Relaxed structures: Fddd TiSi2(001) on R-3m GaGeTe(0001)

3 cells of TiSi2(001) on 4 of GaGeTe(0001), with [310] along [1-210]; the film is strained by −1.4% and −2.0% in the plane and +1.1% along its normal. The learned potential PET-MAD placed the film on the substrate, for up to three pairs of terminations. DFT then relaxed up to 6 Å on each side of the interface, with the rest of the substrate held and the rest of the film rigid, and the same atoms of each slab alone.

The interface (16 Ga, 16 Ge, 36 Si, 16 Te and 18 Ti atoms), relaxed in r2SCAN+rVV10:
102
Lattice="8.1077 0 0 -4.0539 7.0215 0 0 0 48" pbc="T T F"
Te 0.008 0.002 7.24
Te 4.062 0.002 7.24
Te -2.019 3.513 7.24
Te 2.035 3.513 7.24
Ga 2.033 1.173 8.496
Ga 6.087 1.173 8.496
Ga 0.007 4.684 8.496
Ga 4.06 4.684 8.496
Ge 2.028 1.17 10.92
Ge 6.082 1.17 10.92
Ge 0.001 4.681 10.92
Ge 4.055 4.681 10.92
Ge 0 2.341 11.732
Ge 4.054 2.341 11.732
Ge -2.027 5.851 11.732
Ge 2.027 5.851 11.732
Ga 0 2.341 14.156
Ga 4.054 2.341 14.156
Ga -2.027 5.851 14.156
Ga 2.027 5.851 14.156
Te 0 0 15.416
Te 4.054 0 15.416
Te -2.027 3.511 15.416
Te 2.027 3.511 15.416
Te 0 2.341 18.982
Te 4.054 2.341 18.982
Te -2.027 5.851 18.982
Te 2.027 5.851 18.982
Ga 0 0 20.242
Ga 4.054 0 20.242
Ga -2.027 3.511 20.242
Ga 2.027 3.511 20.242
Ge 0 0 22.666
Ge 4.054 0 22.666
Ge -2.027 3.511 22.666
Ge 2.027 3.511 22.666
Ge 2.005 1.182 23.45
Ge 0.013 4.692 23.443
Ge 6.077 1.172 23.479
Ge 4.052 4.665 23.46
Ga 6.091 1.149 25.926
Ga 1.906 1.207 25.88
Ga 4.128 4.585 25.895
Ga 0.063 4.766 25.871
Te -2.01 5.891 27.097
Te 3.973 2.175 27.209
Te -0.111 2.504 27.215
Te 2.204 5.827 27.225
Ti 3.434 1.192 30.033
Ti -0.656 3.413 30.065
Ti 3.296 5.793 30.059
Si 6.132 1.044 30.229
Si 0.706 1.104 30.163
Si 2.052 3.399 30.197
Si 4.699 3.614 30.219
Si -2.006 5.739 30.162
Si 0.56 5.901 30.202
Si -0.004 2.248 32.263
Si 2.73 2.313 32.277
Ti 5.415 2.317 32.284
Ti 1.338 4.643 32.278
Si 4.019 4.635 32.303
Si -1.327 4.658 32.287
Ti -2.698 6.962 32.313
Si -0.032 6.984 32.295
Si 2.729 6.988 32.299
Si -1.323 2.336 34.428
Ti 1.354 2.289 34.419
Si 4.045 2.264 34.431
Si -0.019 4.597 34.431
Ti 5.408 4.64 34.428
Si 2.709 4.665 34.434
Si 4.035 6.941 34.445
Si -1.326 7.012 34.442
Ti 1.35 6.977 34.429
Si 2.012 1.085 36.554
Ti 7.433 1.124 36.557
Si 4.748 1.164 36.557
Si 6.066 3.425 36.554
Si 0.694 3.504 36.557
Ti 3.379 3.465 36.557
Si -3.36 5.845 36.557
Ti -0.675 5.805 36.557
Si 2.012 5.766 36.554
Si 0.706 1.147 38.688
Ti 3.379 1.125 38.689
Si 6.055 1.106 38.69
Si 2.001 3.447 38.69
Ti -0.675 3.466 38.689
Si 4.76 3.487 38.688
Si -2.053 5.787 38.69
Si 0.706 5.828 38.688
Ti 3.379 5.806 38.689
Si 6.731 0.023 40.799
Si 0.029 2.232 40.797
Si 2.677 2.364 40.799
Si 4.083 4.572 40.797
Si -1.377 4.704 40.799
Si 0.029 6.913 40.797
Ti 5.405 2.296 40.863
Ti 1.351 4.636 40.863
Ti -2.703 6.977 40.863

The strained slab of Fddd TiSi2(001) alone (36 Si and 18 Ti atoms), relaxed in r2SCAN+rVV10:
54
Lattice="8.1077 0 0 -4.0539 7.0215 0 0 0 24" pbc="T T F"
Ti 3.379 1.127 6.601
Ti -0.675 3.468 6.601
Ti 3.379 5.808 6.601
Si 6.101 1.072 6.67
Si 0.656 1.182 6.669
Si 2.048 3.413 6.671
Si 4.71 3.523 6.669
Si -2.006 5.755 6.67
Si 0.656 5.863 6.67
Si -0.023 2.264 8.793
Si 2.728 2.33 8.793
Ti 5.406 2.297 8.783
Ti 1.352 4.638 8.784
Si 4.031 4.605 8.793
Si -1.326 4.671 8.793
Si -0.023 6.946 8.793
Ti -2.702 6.979 8.784
Si 2.728 7.011 8.793
Si -1.335 2.335 10.935
Ti 1.352 2.297 10.933
Si 4.041 2.258 10.936
Si -0.013 4.598 10.936
Ti 5.406 4.637 10.933
Si 2.718 4.676 10.935
Si 4.04 6.939 10.936
Si -1.335 7.016 10.936
Ti 1.352 6.978 10.933
Si 2.011 1.086 13.055
Ti 7.433 1.126 13.058
Si 4.747 1.165 13.058
Si 6.065 3.427 13.055
Si 0.693 3.506 13.058
Ti 3.379 3.466 13.058
Si -3.36 5.846 13.058
Ti -0.675 5.807 13.058
Si 2.011 5.767 13.055
Si 0.705 1.148 15.188
Ti 3.378 1.127 15.189
Si 6.054 1.108 15.19
Si 2 3.448 15.19
Ti -0.676 3.467 15.189
Si 4.759 3.489 15.188
Si -2.054 5.789 15.19
Si 0.705 5.829 15.188
Ti 3.378 5.808 15.189
Si 6.73 0.024 17.3
Si 0.028 2.233 17.297
Si 2.676 2.365 17.3
Si 4.082 4.574 17.297
Si -1.378 4.705 17.3
Si 0.028 6.914 17.297
Ti 5.405 2.297 17.364
Ti 1.351 4.638 17.364
Ti -2.703 6.978 17.364
